Relaxed structures: Im-3m Na(110) on P63/mmc Ru2B3(10-10)

6 cells of Na(110) on 2 of Ru2B3(10-10), with [1-10] along [1-210]; the film is strained by +1.7% and −1.7% in the plane and −0.2% along its normal. The learned potential PET-MAD placed the film on the substrate, for up to three pairs of terminations. DFT then relaxed up to 6 Å on each side of the interface, with the rest of the substrate held and the rest of the film rigid, and the same atoms of each slab alone.

The interface (B60Na24Ru40), relaxed in r2SCAN+rVV10:
124
Lattice="5.814 0 0 0 12.7603 0 0 0 35.84" pbc="T T F"
Ru 0 1.749 7.006
Ru 2.907 1.749 7.006
Ru 0 4.63 7.003
Ru 2.907 4.63 7.003
B 0 6.754 6.974
B 2.907 6.754 6.974
B 0.003 9.571 6.994
B 2.91 9.571 6.994
B 0.002 12.387 6.976
B 2.909 12.387 6.976
B 1.455 3.19 7.543
B 4.362 3.19 7.543
B 1.455 0.349 7.618
B 4.362 0.349 7.618
B 1.454 6.03 7.618
B 4.361 6.03 7.618
Ru 1.456 8.182 7.687
Ru 4.363 8.182 7.687
Ru 1.454 10.957 7.689
Ru 4.361 10.957 7.689
Ru 1.453 1.782 9.381
Ru 4.36 1.782 9.381
Ru 1.453 4.598 9.381
Ru 4.36 4.598 9.381
B 1.453 6.778 9.363
B 4.36 6.778 9.363
B 1.454 9.569 9.395
B 4.361 9.569 9.395
B 1.454 12.365 9.364
B 4.361 12.365 9.364
B 0.001 0.384 10.203
B 2.908 0.384 10.203
B 0 3.191 10.207
B 2.907 3.191 10.207
B 0 5.998 10.202
B 2.907 5.998 10.202
Ru 0.001 8.17 10.226
Ru 2.908 8.17 10.226
Ru 0 10.968 10.227
Ru 2.907 10.968 10.227
Ru 0 1.786 11.882
Ru 2.907 1.786 11.882
Ru 0 4.594 11.882
Ru 2.907 4.594 11.882
B 0 6.772 11.882
B 2.907 6.772 11.882
B 0 9.57 11.882
B 2.907 9.57 11.882
B 0 12.368 11.882
B 2.907 12.368 11.882
B 1.454 0.392 12.721
B 4.361 0.392 12.721
B 1.454 3.19 12.721
B 4.361 3.19 12.721
B 1.454 5.988 12.721
B 4.361 5.988 12.721
Ru 1.454 8.166 12.721
Ru 4.361 8.166 12.721
Ru 1.454 10.974 12.721
Ru 4.361 10.974 12.721
Ru 1.453 1.785 14.388
Ru 4.361 1.785 14.388
Ru 1.454 4.595 14.388
Ru 4.36 4.595 14.388
B 1.456 6.777 14.399
B 4.358 6.777 14.399
B 1.453 9.57 14.411
B 4.36 9.57 14.411
B 1.451 12.363 14.399
B 4.362 12.363 14.399
B 0 0.387 15.249
B 2.907 0.38 15.233
B 0 3.183 15.199
B 2.907 3.197 15.2
B 0 6 15.233
B 2.907 5.993 15.249
Ru 0 8.167 15.227
Ru 2.907 8.163 15.228
Ru 0 10.978 15.228
Ru 2.907 10.974 15.227
Ru -0.001 1.802 16.933
Ru 2.906 1.793 16.89
Ru 2.906 4.579 16.933
Ru 5.813 4.588 16.89
B 2.906 6.747 16.975
B 5.813 6.761 16.962
B 2.906 9.574 17.013
B 5.813 9.567 17.013
B 2.906 12.38 16.962
B 5.813 12.393 16.975
B 1.452 3.191 17.556
B 4.36 3.189 17.557
B 1.466 0.357 17.671
B 4.346 0.357 17.67
B 1.44 6.024 17.671
B 4.373 6.024 17.672
Ru 1.46 8.124 17.66
Ru 4.353 8.124 17.66
Ru 1.446 11.017 17.661
Ru 4.367 11.017 17.66
Na 2.892 1.945 19.843
Na 5.801 4.462 19.843
Na 2.899 6.601 19.941
Na 5.806 12.563 19.938
Na 5.81 8.921 20.059
Na 2.903 10.256 20.068
Na 5.7 2.168 22.925
Na 2.795 4.24 22.922
Na 2.794 -0.001 22.974
Na 5.703 6.413 22.975
Na 2.792 8.49 23.142
Na 5.698 10.679 23.142
Na 5.63 0.015 26.046
Na 2.723 2.141 26.046
Na 5.63 4.268 26.046
Na 2.723 6.395 26.046
Na 5.63 8.521 26.046
Na 2.723 10.648 26.046
Na 2.724 0.019 28.994
Na 5.631 2.145 28.994
Na 2.724 4.272 28.994
Na 5.631 6.399 28.994
Na 2.724 8.525 28.994
Na 5.631 10.652 28.994

The strained slab of Im-3m Na(110) alone (Na24), relaxed in r2SCAN+rVV10:
24
Lattice="5.814 0 0 0 12.7603 0 0 0 22.4" pbc="T T F"
Na 5.588 0.004 6.821
Na 2.681 2.133 6.808
Na 5.587 4.263 6.814
Na 2.68 6.39 6.809
Na 5.587 8.516 6.813
Na 2.682 10.642 6.824
Na 2.674 0.01 9.707
Na 5.583 2.136 9.709
Na 2.676 4.258 9.707
Na 5.583 6.395 9.707
Na 2.677 8.514 9.705
Na 5.581 10.64 9.712
Na 5.577 0.013 12.644
Na 2.671 2.139 12.644
Na 5.577 4.266 12.644
Na 2.671 6.393 12.644
Na 5.577 8.52 12.644
Na 2.671 10.646 12.644
Na 2.671 0.017 15.592
Na 5.578 2.143 15.592
Na 2.671 4.27 15.592
Na 5.578 6.397 15.592
Na 2.671 8.524 15.592
Na 5.578 10.65 15.592
